Relaxed structures from a DFT study of the Σ27 (115)[1-10] symmetric tilt grain boundary in diamond-cubic C

They can include metastable forms and reference structures, such as a clean host or a free molecule. Learned potentials proposed many of the starting structures, and made any amorphous part.

One form of the boundary (C120), relaxed in r2SCAN:
120
Lattice="5.0347 0 0 -1.2587 6.5402 0 0 0 21.1362" pbc="T T T"
C -0.634 5.212 0.005
C 1.893 5.209 0.045
C -0.634 3.734 0.467
C 1.893 3.781 0.602
C 0.623 1.101 0.697
C 3.152 1.076 0.725
C -0.634 6.208 1.201
C 1.891 6.137 1.26
C 0.579 3.522 1.391
C 3.198 3.514 1.394
C 0.616 2.073 1.897
C 3.16 2.065 1.904
C 0.591 5.929 2.097
C 3.183 5.92 2.099
C 0.218 4.49 2.558
C 3.558 4.485 2.559
C 1.886 1.864 2.743
C 4.408 1.832 2.77
C 1.88 0.368 3.271
C 4.413 0.353 3.273
C 1.887 2.937 3.906
C 0.595 3.808 3.914
C 3.181 3.806 3.915
C 4.407 2.872 3.993
C 0.626 0.191 4.131
C 3.149 0.185 4.11
C 0.629 1.241 5.23
C 3.147 1.241 5.216
C 1.888 2.093 5.192
C 0.629 4.716 5.223
C 3.147 4.716 5.223
C -0.629 5.591 5.236
C 1.888 5.591 5.21
C 4.405 2.093 5.253
C 0.632 0.185 6.336
C 3.144 0.191 6.314
C 1.89 2.872 6.453
C 4.404 2.937 6.539
C 0.664 3.806 6.531
C 3.113 3.808 6.532
C 1.895 0.353 7.173
C 4.397 0.368 7.175
C 1.89 1.832 7.676
C 4.403 1.864 7.703
C 1.041 4.485 7.887
C 2.735 4.49 7.887
C 0.666 5.92 8.347
C 3.108 5.929 8.348
C 0.642 2.065 8.542
C 3.134 2.073 8.549
C 0.68 3.514 9.051
C 3.096 3.522 9.054
C -0.627 6.137 9.186
C 1.883 6.208 9.245
C 0.635 1.076 9.721
C 3.14 1.101 9.749
C -0.625 3.781 9.843
C 1.884 3.734 9.978
C -0.625 5.209 10.401
C 1.883 5.212 10.441
C 1.883 1.331 10.613
C 4.41 1.328 10.573
C 4.41 2.806 11.035
C 1.883 2.759 11.17
C 3.153 5.439 11.265
C 0.624 5.465 11.293
C 4.41 0.332 11.769
C 1.885 0.404 11.828
C 0.578 3.027 11.963
C 3.197 3.018 11.959
C 0.616 4.475 12.472
C 3.16 4.467 12.465
C 0.593 0.62 12.667
C 3.185 0.612 12.665
C 0.218 2.055 13.127
C 3.558 2.05 13.127
C -0.632 4.708 13.338
C 1.89 4.677 13.311
C -0.637 6.187 13.841
C 1.896 6.172 13.839
C 0.595 2.734 14.483
C 3.181 2.732 14.482
C 1.889 3.603 14.475
C -0.631 3.668 14.561
C 3.15 6.349 14.699
C 0.627 6.355 14.678
C 1.888 0.949 15.778
C 4.405 0.949 15.804
C 0.629 1.824 15.791
C 3.147 1.824 15.791
C -0.629 4.447 15.821
C 1.888 4.447 15.76
C 0.629 5.299 15.784
C 3.147 5.299 15.798
C 0.632 6.349 16.883
C 3.144 6.355 16.904
C 1.886 3.668 17.021
C 0.663 2.732 17.1
C 3.112 2.734 17.099
C -0.628 3.603 17.107
C -0.621 6.172 17.743
C 1.88 6.187 17.741
C 1.886 4.708 18.244
C -0.627 4.677 18.271
C 1.041 2.05 18.455
C 2.735 2.055 18.455
C 0.668 0.612 18.917
C 3.11 0.62 18.915
C 0.642 4.467 19.117
C 3.134 4.475 19.11
C 0.68 3.018 19.623
C 3.096 3.027 19.619
C 1.893 0.332 19.813
C 4.403 0.404 19.754
C 0.636 5.439 20.317
C 3.141 5.465 20.289
C 4.401 2.759 20.412
C 1.892 2.806 20.546
C 1.893 1.328 21.009
C 4.401 1.331 20.969

One form of the boundary (C120), relaxed in r2SCAN:
120
Lattice="5.0347 0 0 1.2587 6.5402 0 0 0 21.3912" pbc="T T T"
C 1.251 2.186 0.133
C 3.784 2.175 0.086
C 1.246 6.048 0.283
C 3.789 6.053 0.273
C 1.248 4.601 0.803
C 3.787 4.603 0.791
C 2.528 1.939 0.957
C 5.024 1.937 0.969
C 2.53 0.492 1.478
C 5.022 0.487 1.487
C 2.525 4.355 1.627
C 5.027 4.365 1.675
C 2.529 2.896 2.151
C 5.023 2.901 2.169
C 1.265 0.246 2.311
C 3.77 0.249 2.379
C 2.525 5.32 2.792
C 5.028 5.359 2.896
C 3.769 2.643 3.044
C 1.265 2.672 2.987
C 1.262 1.221 3.499
C 3.773 1.187 3.636
C 1.305 5.117 3.68
C 3.728 5.084 3.713
C 1.272 3.691 4.141
C 3.762 3.606 4.211
C 2.443 0.959 4.462
C 5.107 0.958 4.456
C 1.662 6.045 4.895
C 3.367 6.042 4.899
C 2.465 3.42 5.039
C 5.084 3.42 4.995
C 2.141 2 5.568
C 5.4 1.998 5.55
C 5.035 4.387 6.157
C 1.257 5.317 6.235
C 3.774 5.317 6.221
C 2.517 4.387 6.299
C 2.883 1.998 6.906
C 4.658 2 6.888
C 4.983 3.42 7.417
C 2.567 3.42 7.461
C 4.179 6.045 7.561
C 5.884 6.042 7.557
C 2.59 0.958 8
C 4.961 0.959 7.994
C 1.245 3.606 8.245
C 3.79 3.691 8.315
C 1.211 5.084 8.743
C 1.255 1.187 8.82
C 3.822 5.117 8.775
C 3.779 1.221 8.957
C 1.252 2.643 9.412
C 3.782 2.672 9.469
C 2.511 5.359 9.56
C 5.042 5.32 9.664
C 1.253 0.249 10.077
C 3.782 0.246 10.145
C 2.506 2.901 10.287
C 5.046 2.896 10.305
C 2.509 4.365 10.781
C 5.042 4.355 10.828
C 2.505 0.487 10.969
C 5.048 0.492 10.978
C 2.506 1.937 11.487
C 5.046 1.939 11.499
C 1.27 4.603 11.665
C 3.765 4.601 11.653
C 3.763 6.048 12.173
C 1.271 6.053 12.183
C 3.768 2.186 12.323
C 1.267 2.175 12.37
C 3.765 3.644 12.847
C 1.27 3.64 12.864
C 5.028 6.294 13.006
C 2.523 6.291 13.074
C 3.768 1.22 13.487
C 1.265 1.181 13.591
C 2.524 3.897 13.74
C 5.029 3.868 13.682
C 5.032 5.319 14.195
C 2.521 5.353 14.332
C 4.988 1.423 14.376
C 2.565 1.456 14.409
C 5.021 2.849 14.837
C 2.531 2.934 14.906
C 1.186 5.582 15.152
C 3.85 5.582 15.157
C 2.926 0.498 15.595
C 4.631 0.495 15.591
C 1.209 3.12 15.691
C 3.828 3.12 15.735
C 0.893 4.542 16.246
C 4.153 4.54 16.263
C 2.519 1.223 16.917
C 5.037 1.223 16.93
C 1.259 2.153 16.852
C 3.776 2.153 16.995
C 1.635 4.54 17.584
C 3.41 4.542 17.601
C 1.311 3.12 18.112
C 3.726 3.12 18.157
C 0.409 0.498 18.253
C 2.114 0.495 18.256
C 1.333 5.582 18.69
C 3.704 5.582 18.696
C 5.048 2.934 18.941
C 2.504 2.849 19.011
C 5.082 1.456 19.438
C 2.471 1.423 19.471
C 5.038 5.353 19.515
C 2.514 5.319 19.653
C 5.041 3.897 20.108
C 2.511 3.868 20.165
C 3.782 1.181 20.256
C 1.251 1.22 20.36
C 2.511 6.294 20.841
C 5.041 6.291 20.773
C 1.247 3.644 21.001
C 3.788 3.64 20.983

The cleaved cell (C120), relaxed in r2SCAN:
120
Lattice="5.0347 0 0 1.2587 6.5402 0 0 0 34.3912" pbc="T T F"
C 5.023 4.486 6.949
C 3.815 5.304 7.047
C 2.525 4.654 7.051
C 1.216 5.277 7.053
C 3.075 2.009 7.687
C 4.459 1.986 7.695
C 2.565 3.421 7.983
C 4.992 3.363 7.973
C 4.211 6.107 8.26
C 5.853 6.09 8.259
C 2.594 0.974 8.692
C 4.95 0.958 8.692
C 1.251 3.576 8.83
C 3.792 3.705 8.935
C 1.204 5.072 9.403
C 3.83 5.119 9.446
C 1.254 1.192 9.478
C 3.776 1.216 9.682
C 1.257 2.643 10.044
C 3.78 2.681 10.124
C 2.509 5.35 10.218
C 5.045 5.308 10.337
C 1.252 0.244 10.739
C 3.783 0.236 10.838
C 2.504 2.908 10.937
C 5.05 2.905 10.953
C 2.508 4.363 11.443
C 5.044 4.349 11.496
C 2.501 0.479 11.641
C 5.052 0.486 11.651
C 2.504 1.937 12.143
C 5.048 1.939 12.154
C 1.271 4.6 12.33
C 3.764 4.596 12.317
C 3.76 6.044 12.842
C 1.275 6.049 12.853
C 1.267 2.176 13.029
C 3.769 2.185 12.98
C 1.271 3.637 13.528
C 3.764 3.641 13.51
C 2.524 6.286 13.743
C 5.029 6.291 13.672
C 3.769 1.218 14.148
C 1.265 1.179 14.253
C 5.029 3.865 14.346
C 2.524 3.894 14.404
C 5.032 5.316 14.859
C 4.988 1.422 15.038
C 2.521 5.349 14.998
C 2.565 1.455 15.071
C 5.021 2.846 15.5
C 2.531 2.931 15.57
C 1.187 5.579 15.817
C 3.85 5.578 15.823
C 2.927 0.495 16.257
C 4.632 0.492 16.254
C 1.209 3.117 16.354
C 3.828 3.117 16.399
C 0.893 4.539 16.91
C 4.153 4.537 16.928
C 1.259 2.15 17.516
C 2.52 1.22 17.58
C 5.037 1.22 17.594
C 3.776 2.15 17.658
C 1.636 4.537 18.248
C 3.41 4.539 18.265
C 1.311 3.117 18.776
C 3.727 3.117 18.82
C 0.409 0.495 18.916
C 2.114 0.492 18.92
C 1.333 5.578 19.353
C 3.704 5.579 19.359
C 5.048 2.931 19.604
C 2.504 2.846 19.675
C 2.471 1.421 20.135
C 5.082 1.454 20.102
C 5.038 5.349 20.178
C 2.514 5.316 20.317
C 2.511 3.865 20.83
C 5.041 3.894 20.77
C 3.783 1.178 20.919
C 1.251 1.217 21.024
C 5.041 6.288 21.434
C 2.511 6.292 21.504
C 3.79 3.637 21.647
C 1.245 3.64 21.665
C 3.784 2.174 22.142
C 1.251 2.182 22.191
C 1.244 6.044 22.336
C 3.791 6.05 22.325
C 3.79 4.603 22.844
C 1.245 4.598 22.859
C 2.53 1.936 23.014
C 5.022 1.934 23.026
C 2.534 0.487 23.531
C 5.018 0.48 23.541
C 2.528 4.35 23.67
C 5.024 4.366 23.74
C 2.534 2.905 24.211
C 5.02 2.908 24.23
C 1.266 0.239 24.35
C 3.768 0.24 24.444
C 2.527 5.291 24.832
C 1.264 2.686 25.021
C 5.023 5.353 24.982
C 3.774 2.635 25.108
C 1.265 1.269 25.498
C 3.774 1.175 25.706
C 1.306 5.135 25.767
C 3.723 5.055 25.804
C 3.768 3.587 26.337
C 1.27 3.789 26.338
C 2.455 0.946 26.522
C 5.097 0.967 26.517
C 1.822 6.129 26.777
C 3.207 6.096 26.793
C 2.463 3.264 27.02
C 5.089 3.293 27.019
C 2.012 2.048 27.443
C 0.498 2.066 27.434
